Relaxed structures: GaAs/In0.1875Ga0.8125As on In0.1875Ga0.8125As(001)

Each layer is strained to the substrate's lattice, and an alloy is one quasirandom cell.

A superlattice of the two layers (As48Ga44In4), relaxed in r2SCAN:
96
Lattice="8.1077 0 0 0 8.1077 0 0 0 33.9315" pbc="T T T"
Ga 0 0 0.641
Ga 4.054 0 0.639
Ga 0 4.054 0.649
Ga 4.054 4.054 0.677
As 2.026 0 2.04
As 6.082 0 2.04
As 2.02 4.054 2.056
As 6.088 4.054 2.056
Ga 2.024 2.025 3.446
Ga 6.084 2.025 3.446
Ga 2.024 6.083 3.446
Ga 6.084 6.083 3.446
As 0 2.025 4.845
As 4.054 2.026 4.841
As 0 6.083 4.845
As 4.054 6.082 4.841
Ga 0 0 6.24
Ga 4.054 0 6.239
Ga 0 4.054 6.241
Ga 4.054 4.054 6.24
As 2.026 0 7.634
As 6.082 0 7.634
As 2.027 4.054 7.639
As 6.081 4.054 7.639
Ga 2.026 2.024 9.033
Ga 6.082 2.024 9.033
Ga 2.026 6.084 9.033
Ga 6.082 6.084 9.033
As 0 2.024 10.434
As 4.054 2.017 10.425
As 0 6.084 10.434
As 4.054 6.09 10.425
Ga 0 0 11.839
Ga 4.054 0 11.841
Ga 0 4.054 11.827
Ga 4.054 4.054 11.799
As 2.025 0 13.243
As 6.083 0 13.243
As 2.045 4.054 13.202
As 6.063 4.054 13.202
Ga 2.041 2.046 14.62
Ga 6.067 2.046 14.62
Ga 2.041 6.062 14.62
Ga 6.067 6.062 14.62
As 4.054 2.028 16.038
As 0 2.12 15.984
As 0 5.988 15.984
As 4.054 6.08 16.038
Ga 4.054 0 17.442
Ga 4.054 4.054 17.439
In 0 0 17.49
Ga 0 4.054 17.476
As 2.054 4.054 18.868
As 6.054 4.054 18.868
As 2.146 0 18.95
As 5.962 0 18.95
Ga 2.086 2.044 20.304
Ga 6.022 2.044 20.304
Ga 2.086 6.064 20.304
Ga 6.022 6.064 20.304
As 0 2.028 21.585
As 0 6.08 21.585
As 4.054 2.04 21.798
As 4.054 6.068 21.798
In 0 0 23.196
Ga 4.054 0 23.216
In 0 4.054 23.197
Ga 4.054 4.054 23.21
As 2.117 0 24.72
As 5.991 0 24.72
As 2.131 4.054 24.697
As 5.977 4.054 24.698
Ga 2.081 2.042 26.101
Ga 6.026 2.042 26.101
Ga 2.081 6.066 26.101
Ga 6.026 6.066 26.101
As 0 2.114 27.414
As 0 5.994 27.414
As 4.054 2.025 27.573
As 4.054 6.083 27.573
In 0 0 28.926
Ga 0 4.054 28.909
Ga 4.054 0 28.978
Ga 4.054 4.054 28.967
As 2.016 4.054 30.35
As 6.092 4.054 30.35
As 2.107 0 30.443
As 6.001 0 30.443
Ga 2.036 2.048 31.79
Ga 6.072 2.048 31.79
Ga 2.036 6.06 31.79
Ga 6.072 6.06 31.79
As 0 2.031 33.177
As 4.054 2.05 33.198
As 0 6.077 33.177
As 4.054 6.058 33.198
